Crystal record: LiAgCuS2 (C2/m)

This crystal was built from LiAgCuSe2 (C2/m; itself a randomly generated crystal) by replacing Se by S.

Structure relaxed by PBEsol in the program Quantum ESPRESSO. Relaxed separately: the machine-learned potential SevenNet-0.

Computing times, on virtual CPUs of a shared server
Method | k-points | One run
PBEsol (Quantum ESPRESSO) | 8×8×9 | 97 s on 8 CPUs
SevenNet-0 | n/a | under 1 s on 1 CPU
One run is the wall time to compute the 5-atom cell from scratch, at fixed geometry with those k-points, plus any analysis of its bands, orbitals and charges, which differs between methods.

A machine-learned potential finds that this structure, once disturbed, distorts and gains at least 91 meV per atom. The density of states is a broadened average over interpolated bands, and can be 20% or more from the value at the Fermi level itself. The formation energy's elemental references include the S8 molecule.

The crystal is monoclinic (C2/m). Its primitive cell in extended XYZ format, in Å:
5
Lattice="3.5124 -3.1788 -0.1114 3.5124 3.1788 -0.1114 -3.1946 0 4.2069" pbc="T T T"
Li -1.597 0 2.103
Cu 1.915 0 1.992
S 0.159 1.589 2.048
S 0.159 -1.589 2.048
Ag 3.512 0 -0.111

Formation energy (eV/atom): PBEsol gives −0.270, SevenNet-0 gives −0.273
Volume per atom (Å³): PBEsol gives 18.34, SevenNet-0 gives 19.56
Density of states at E_F (states/eV per atom): PBEsol gives 0.25

It has no band gap in PBEsol.

At 0 K, SevenNet-0 finds it unstable, with imaginary vibration at the zone centre (down to 58i cm⁻¹).